Relaxed structures from a DFT study of these cases:
- interstitial S in RuAl (Pm-3m)
- a neutral Al vacancy in RuAl (Pm-3m); reconstructed, with one Ru atom moved from its own site to a site of Al
- S trapped at a vacancy of Al in RuAl (Pm-3m)
- a neutral Ru vacancy in RuAl (Pm-3m)
- S trapped at a vacancy of Ru in RuAl (Pm-3m)
- S migration by the interstitial mechanism in RuAl (Pm-3m)

They can include metastable forms, forms that only their symmetry keeps from distorting, and reference structures, such as a clean host or a free molecule. Many lattices were held, and may come from another functional. Learned potentials proposed many of the starting structures, and made any amorphous part.

A supercell (54 Al, 54 Ru and 1 S atoms), relaxed in r2SCAN:
109
Lattice="8.9562 0 8.9562 0 8.9562 8.9562 -8.9562 0 8.9562" pbc="T T T"
Al -1.508 1.492 4.505
Al 1.493 1.493 4.618
Ru -0.013 2.999 6.003
Ru 3 2.998 6.002
Al -4.468 1.492 7.404
Al -1.504 1.492 7.475
Al 1.494 1.492 7.475
Al 4.491 1.492 7.475
Al -1.496 4.482 7.486
Al 1.494 4.49 7.474
Ru -3.007 0.006 8.957
Ru 5.993 0.006 8.957
S -7.462 1.493 8.956
Ru -3.007 2.979 8.957
Ru 0 2.987 8.957
Ru 2.988 2.986 8.957
Ru -5.895 3.06 8.956
Ru -2.985 5.971 8.957
Ru 0.007 5.992 8.957
Ru -0.074 8.881 8.958
Al -1.504 1.492 10.439
Al 1.494 1.492 10.44
Al 4.491 1.492 10.44
Al -1.496 4.482 10.428
Al 1.494 4.49 10.44
Al 4.483 4.482 10.428
Al -4.468 1.492 10.51
Al 7.454 1.493 10.51
Al -4.453 4.502 10.475
Al -1.516 7.439 10.475
Al 1.493 7.454 10.51
Al -7.464 1.492 11.054
Ru -2.979 2.992 11.945
Ru -0.013 2.999 11.912
Ru 3 2.999 11.911
Ru 5.966 2.992 11.946
Ru -5.964 5.975 11.945
Ru -2.984 5.971 11.932
Ru -0.006 5.965 11.945
Ru 2.993 5.965 11.945
Ru -2.99 8.949 11.945
Ru -5.919 3.036 12.022
Ru 8.906 3.036 12.022
Ru -0.05 8.905 12.022
Ru 3.037 8.905 12.022
Al 1.493 1.493 13.296
Al -1.508 1.492 13.409
Al 4.495 1.492 13.409
Al -1.519 4.505 13.409
Al 1.494 4.494 13.409
Al 4.506 4.505 13.409
Al -4.45 7.436 13.409
Al -4.461 1.493 13.461
Al -7.463 4.494 13.461
Al -4.45 4.505 13.461
Al 7.437 4.505 13.461
Al -1.519 7.436 13.461
Al 1.493 7.447 13.462
Al 4.506 7.436 13.461
Ru -0.05 3.036 14.849
Ru 3.037 3.036 14.848
Ru -5.919 8.905 14.848
Ru -2.99 2.992 14.925
Ru 5.977 2.992 14.925
Ru -5.963 5.965 14.925
Ru -2.985 5.971 14.937
Ru -0.006 5.976 14.925
Ru 2.993 5.976 14.925
Ru 5.972 5.971 14.937
Ru 8.95 5.965 14.925
Ru -2.979 8.949 14.925
Ru 5.966 8.949 14.925
Ru -0.013 8.943 14.959
Ru 3 8.943 14.959
Al 1.493 1.493 15.814
Al -1.501 1.492 16.361
Al -4.473 4.482 16.442
Al -1.516 4.502 16.396
Al 1.493 4.487 16.36
Al 4.503 4.502 16.394
Al -4.453 7.439 16.395
Al 7.441 7.439 16.396
Al -7.463 7.454 16.36
Al -1.496 7.459 16.442
Al 1.494 7.452 16.431
Al 4.483 7.459 16.442
Ru -2.963 2.979 17.913
Ru -0.075 3.06 17.913
Ru 0.007 5.949 17.913
Ru 2.98 5.948 17.913
Ru -5.976 5.992 17.913
Ru -2.985 5.971 17.913
Ru -5.896 8.88 17.913
Ru -0.001 8.954 17.914
Ru 2.988 8.954 17.914
Al -1.516 4.502 19.431
Al -4.453 7.439 19.431
Al -1.497 7.459 19.384
Al 1.493 7.451 19.396
Al 4.483 7.459 19.384
Al 1.493 4.487 19.466
Ru -2.985 5.97 20.888
Ru -0.006 5.976 20.902
Ru -2.98 8.95 20.901
Ru -0.013 8.943 20.868
Ru 3 8.942 20.868
Al -1.519 7.436 22.365
Al 1.493 7.447 22.365
Ru -0.05 8.905 23.805

A supercell (53 Al, 54 Ru and 1 S atoms), relaxed in r2SCAN:
108
Lattice="8.9562 0 8.9562 0 8.9562 8.9562 -8.9562 0 8.9562" pbc="T T T"
Ru 0.067 0.068 3.052
Ru 2.918 0.068 3.053
Ru 0.068 2.919 3.052
Al -1.608 1.493 4.479
S 1.492 1.489 4.481
Ru 0.066 0.067 5.906
Ru 2.918 0.068 5.905
Ru 0.069 2.917 5.904
Ru 2.918 2.919 5.905
Ru -2.982 2.994 5.98
Ru -0.009 5.967 5.98
Al -4.48 1.493 7.463
Al -1.483 1.493 7.452
Al 4.468 1.493 7.452
Al -1.483 4.468 7.452
Al 1.492 4.469 7.453
Al 1.493 1.492 7.577
Ru -2.986 0.003 8.957
Ru 5.97 0.003 8.957
Ru -5.962 2.994 8.962
Ru -2.986 2.983 8.957
Ru -0.009 2.994 8.951
Ru 2.994 2.995 8.951
Ru 5.97 2.983 8.957
Ru -2.986 5.971 8.957
Ru 0.002 5.971 8.957
Ru 2.982 5.971 8.957
Ru -0.009 8.947 8.962
Al -7.464 1.492 10.335
Al -1.496 4.481 10.447
Al 4.481 4.481 10.447
Al -4.489 1.493 10.462
Al -1.491 1.493 10.45
Al 1.492 1.493 10.451
Al 4.476 1.493 10.45
Al 7.473 1.493 10.461
Al -4.489 4.467 10.462
Al 1.492 4.477 10.45
Al -1.483 7.474 10.462
Al 1.492 7.474 10.461
Ru -0.001 -0.001 11.94
Ru 2.986 -0.001 11.94
Ru -2.99 2.994 11.934
Ru -0.001 2.987 11.941
Ru 2.986 2.987 11.94
Ru 5.974 2.994 11.934
Ru -5.962 5.967 11.934
Ru -2.986 5.971 11.947
Ru -0.009 5.975 11.934
Ru 2.993 5.975 11.934
Ru 5.971 5.971 11.947
Ru -2.982 8.948 11.934
Ru -6.04 2.917 12.01
Al -4.364 1.493 13.435
Al -1.49 1.493 13.435
Al 1.492 1.493 13.436
Al 4.474 1.493 13.435
Al -4.489 4.467 13.434
Al -1.491 4.477 13.435
Al 1.492 4.475 13.436
Al 4.476 4.476 13.435
Al 7.475 4.467 13.435
Al -7.464 4.594 13.435
Al 1.492 7.349 13.435
Al -4.48 7.465 13.435
Al -1.482 7.474 13.435
Al 4.467 7.474 13.435
Ru -2.989 2.994 14.936
Ru -0.002 2.987 14.931
Ru 2.987 2.987 14.93
Ru -5.962 5.967 14.936
Ru -2.986 5.971 14.923
Ru -0.009 5.974 14.937
Ru 2.994 5.975 14.936
Ru 5.971 5.971 14.923
Ru -2.982 8.948 14.936
Ru 5.966 8.948 14.936
Ru -5.97 8.955 14.93
Al -1.492 1.493 16.42
Al 1.492 1.493 16.418
Al -4.488 4.468 16.408
Al -1.497 4.482 16.424
Al 1.493 4.477 16.42
Al 4.481 4.482 16.424
Al -7.464 7.465 16.42
Al -4.474 7.46 16.424
Al -1.484 7.473 16.409
Al 1.492 7.473 16.409
Al 4.468 7.473 16.408
Al 7.459 7.46 16.424
Ru -0.009 2.994 17.919
Ru -2.986 5.971 17.914
Ru 0.002 5.971 17.913
Ru 2.983 5.971 17.913
Ru -5.962 8.947 17.919
Ru -0.009 8.947 17.907
Ru 2.994 8.948 17.907
Al -1.483 4.468 19.418
Al 1.493 4.469 19.417
Al -4.489 7.474 19.418
Al -1.496 7.461 19.403
Al 1.492 7.465 19.406
Al 4.481 7.461 19.403
Ru -0.009 5.967 20.89
Ru -2.99 8.948 20.89
Al -1.491 7.465 22.391
Al 1.492 7.467 22.391
Ru -0.002 8.954 23.887

A supercell (54 Al, 53 Ru and 1 S atoms), relaxed in r2SCAN:
108
Lattice="8.9562 0 8.9562 0 8.9562 8.9562 -8.9562 0 8.9562" pbc="T T T"
Al -1.476 1.5 4.457
Al 1.483 1.483 4.451
Ru 0 0 5.938
Ru -2.969 0.01 5.967
Ru 2.987 0.011 5.967
Ru -2.968 2.985 5.97
Ru 0.011 2.987 5.967
Ru 2.97 2.97 5.987
Al -4.464 1.508 7.453
Al -1.473 1.491 7.466
Al 1.482 1.481 7.478
Al 4.502 1.483 7.476
Al -1.476 4.496 7.457
Al 1.484 4.502 7.476
Ru -2.967 2.99 8.947
Ru 2.989 2.989 8.947
Ru -5.939 0.003 8.954
Ru -2.986 0.001 8.955
Ru -0.001 3.017 8.957
Ru -0.027 6.101 8.983
S -0.325 8.628 9.257
Al -4.461 1.518 10.447
Al -1.485 1.496 10.441
Al 1.494 1.494 10.43
Al 4.496 1.499 10.431
Al -4.493 4.464 10.423
Al 1.499 4.495 10.432
Al 4.484 4.484 10.425
Al -7.405 1.552 10.481
Al 7.387 1.616 10.525
Al -1.494 4.484 10.451
Al 1.616 7.386 10.525
Al -1.671 7.286 10.626
Ru -0.027 8.929 11.812
Ru -5.964 0.013 11.912
Ru -2.976 0.008 11.934
Ru 0.004 0.003 11.947
Ru 2.989 0.01 11.931
Ru 5.963 0.014 11.949
Ru -2.982 2.993 11.94
Ru 0.01 2.989 11.93
Ru 2.987 2.987 11.926
Ru -5.963 5.974 11.94
Ru 0.014 5.963 11.949
Ru 5.969 5.97 11.949
Ru -5.959 2.997 11.954
Ru 5.943 3.015 11.97
Ru -3.051 5.905 12.008
Ru 3.015 5.943 11.97
Al -4.476 1.492 13.433
Al -1.494 1.516 13.423
Al 1.507 1.507 13.425
Al 4.469 1.494 13.444
Al -7.464 4.481 13.433
Al -1.469 4.466 13.448
Al 1.493 4.47 13.444
Al 4.467 4.467 13.445
Al 7.486 4.481 13.432
Al -4.49 7.487 13.448
Al -1.495 7.461 13.425
Al 1.5 7.48 13.414
Al 4.481 7.486 13.432
Al -4.508 4.448 13.464
Ru -2.956 0.013 14.922
Ru 0.002 0.002 14.907
Ru 2.97 0.01 14.943
Ru -2.998 2.998 14.915
Ru 0.01 2.97 14.943
Ru 2.995 2.995 14.918
Ru 5.942 5.942 14.895
Ru -5.958 5.958 14.915
Ru -2.981 5.975 14.919
Ru 0.01 5.987 14.923
Ru 2.985 5.989 14.927
Al 7.379 7.379 16.299
Al 1.531 1.53 16.388
Al -1.53 1.558 16.364
Al -4.474 4.482 16.426
Al -1.495 4.495 16.399
Al 1.508 4.493 16.409
Al 4.468 4.468 16.423
Al -7.399 7.426 16.364
Al -4.462 7.461 16.399
Al -1.483 7.473 16.419
Al 1.492 7.483 16.422
Al 4.496 7.48 16.414
Ru -2.958 2.992 17.902
Ru 0.003 3.017 17.91
Ru 2.969 2.969 17.903
Ru -5.965 5.999 17.902
Ru -2.974 5.983 17.904
Ru 0.001 5.971 17.911
Ru 2.99 5.989 17.903
Ru 5.962 5.962 17.9
Ru 6.102 8.929 17.94
Ru -0.003 8.953 17.922
Ru 3.017 8.955 17.914
Al -1.506 4.498 19.416
Al 1.518 4.496 19.404
Al -4.458 7.45 19.416
Al -1.488 7.468 19.402
Al 1.497 7.471 19.398
Al 4.484 7.462 19.407
Ru 0.013 2.993 20.869
Ru 0.008 5.98 20.891
Al -1.503 7.453 22.376
Al 1.516 7.462 22.379
Ru 0.013 6 23.878

A supercell (54 Al, 53 Ru and 1 S atoms), relaxed in r2SCAN:
108
Lattice="8.9562 0 8.9562 0 8.9562 8.9562 -8.9562 0 8.9562" pbc="T T T"
Ru -0.078 0.079 2.764
Al 1.47 1.486 4.452
Al -1.488 1.489 4.581
Ru -5.964 0.002 5.965
Ru 2.978 0.008 5.978
Ru 0.009 2.987 5.974
Ru 2.981 2.974 5.974
Ru -0.002 5.965 5.965
Al -4.484 1.492 7.469
Al -1.491 1.492 7.472
Al 1.487 1.491 7.472
Al 4.502 1.488 7.487
Al -1.492 4.485 7.469
Al 1.495 4.487 7.465
Ru 2.981 2.987 8.948
Ru 0.012 6.055 8.944
Ru -2.993 0 8.956
Ru 0 0 8.956
Ru 6.192 0.078 9.035
Ru 6.02 2.937 9.023
Ru -2.983 2.984 8.957
Ru 0 2.994 8.956
Ru 2.992 5.965 8.96
Al -4.482 1.489 10.446
Al -1.488 1.488 10.444
Al 1.486 1.49 10.446
Al 4.372 1.491 10.447
Al -4.477 4.478 10.445
Al -1.489 4.483 10.446
Al 1.488 4.485 10.447
Al 4.481 4.475 10.444
Al -7.307 1.553 10.508
Al -1.553 7.307 10.508
Al 1.566 7.391 10.524
S 7.311 1.643 10.594
Ru -2.982 0 11.941
Ru 0.001 0 11.948
Ru 6.02 0.067 11.894
Ru 8.89 2.936 11.895
Ru -2.979 2.98 11.938
Ru 0.001 2.982 11.941
Ru 5.997 2.961 11.919
Ru -5.961 3.01 11.97
Ru 2.981 2.991 11.951
Ru -3.01 5.961 11.97
Ru 0.005 5.979 11.951
Ru 3.003 5.954 11.964
Ru 5.965 5.975 11.95
Ru 2.978 8.951 11.951
Al -4.477 1.486 13.433
Al -1.487 1.488 13.441
Al 1.487 1.49 13.444
Al 4.481 1.486 13.431
Al -7.48 4.47 13.424
Al -4.475 4.476 13.431
Al -1.486 4.477 13.433
Al 1.485 4.485 13.44
Al 4.474 4.483 13.436
Al 7.47 4.476 13.43
Al -4.47 7.48 13.424
Al -1.485 7.487 13.408
Al 1.477 7.48 13.416
Al 4.472 7.472 13.44
Ru -3.011 3.012 14.916
Ru 0.006 2.994 14.935
Ru 3.004 3.008 14.908
Ru 5.963 2.994 14.929
Ru -5.941 5.942 14.897
Ru -2.973 5.975 14.931
Ru -0.007 5.979 14.933
Ru 2.975 5.981 14.936
Ru 5.949 5.953 14.908
Ru -2.986 8.947 14.93
Ru 0.007 8.95 14.922
Ru 5.963 8.951 14.935
Al -1.554 1.554 16.267
Al -7.376 7.376 16.337
Al 1.567 1.571 16.35
Al -4.469 4.47 16.439
Al -1.488 4.455 16.444
Al 1.48 4.464 16.436
Al 4.472 4.485 16.429
Al 7.386 7.39 16.35
Al -4.487 7.462 16.421
Al -1.49 7.47 16.429
Al 1.492 7.465 16.425
Al 4.493 7.477 16.436
Ru 2.979 2.993 17.908
Ru -2.986 5.976 17.905
Ru 0.007 5.961 17.906
Ru 2.979 5.978 17.921
Ru 5.964 5.978 17.908
Al -8.945 8.945 17.9
Ru -6.055 8.945 17.9
Ru 2.996 8.95 17.906
Ru -0.077 2.765 17.993
Al 1.473 4.455 19.401
Al -1.49 4.584 19.404
Al -4.484 7.468 19.404
Al -1.49 7.471 19.402
Al 1.486 7.47 19.402
Al 4.502 7.484 19.401
Ru 0.008 5.976 20.901
Ru 2.98 5.976 20.888
Ru 2.981 8.949 20.901
Al -1.489 7.47 22.4
Al 1.493 7.464 22.402
Ru 0.012 8.945 23.972
